Relaxed crystal structures

TlInP2S6 (P-31c), relaxed in r2SCAN+rVV10:
{"group": "P-31c", "cell": {"a": 6.487, "c": 13.224}, "sites": [["Tl", "2c", "1/3", "2/3", 0.25], ["In", "2a", 0, 0, 0.25], ["P", "4f", "1/3", "2/3", 0.664], ["S", "12i", 0.0723, 0.3405, 0.6173]]}

AuInP2S6 (P-31c), relaxed in r2SCAN+rVV10:
{"group": "P-31c", "cell": {"a": 6.169, "c": 12.959}, "sites": [["Au", "2c", "1/3", "2/3", 0.25], ["In", "2a", 0, 0, 0.25], ["P", "4f", "1/3", "2/3", 0.663], ["S", "12i", 0.0242, 0.3436, 0.6195]]}

HgCdP2S6 (P-31c), relaxed in r2SCAN+rVV10:
{"group": "P-31c", "cell": {"a": 6.237, "c": 13.068}, "sites": [["Hg", "2c", "1/3", "2/3", 0.25], ["Cd", "2a", 0, 0, 0.25], ["P", "4f", "1/3", "2/3", 0.6636], ["S", "12i", 0.0248, 0.3511, 0.6195]]}

TlPO3 (P-31c), relaxed in r2SCAN+rVV10:
{"group": "P-31c", "cell": {"a": 4.535, "c": 16.246}, "sites": [["P", "2c", "1/3", "2/3", 0.25], ["P", "2a", 0, 0, 0.25], ["Tl", "4f", "1/3", "2/3", 0.5841], ["O", "12i", 0.9506, 0.284, 0.6915]]}

AlSn2PO6 (P-31c), relaxed in r2SCAN+rVV10:
{"group": "P-31c", "cell": {"a": 4.743, "c": 13.683}, "sites": [["Al", "2c", "1/3", "2/3", 0.25], ["P", "2a", 0, 0, 0.25], ["Sn", "4f", "1/3", "2/3", 0.592], ["O", "12i", 0.9756, 0.2843, 0.6789]]}

AlSn2PO6 (P-31c), relaxed in r2SCAN:
{"group": "P-31c", "cell": {"a": 4.754, "c": 14.484}, "sites": [["Al", "2c", "1/3", "2/3", 0.25], ["P", "2a", 0, 0, 0.25], ["Sn", "4f", "1/3", "2/3", 0.6007], ["O", "12i", 0.9754, 0.2841, 0.6828]]}
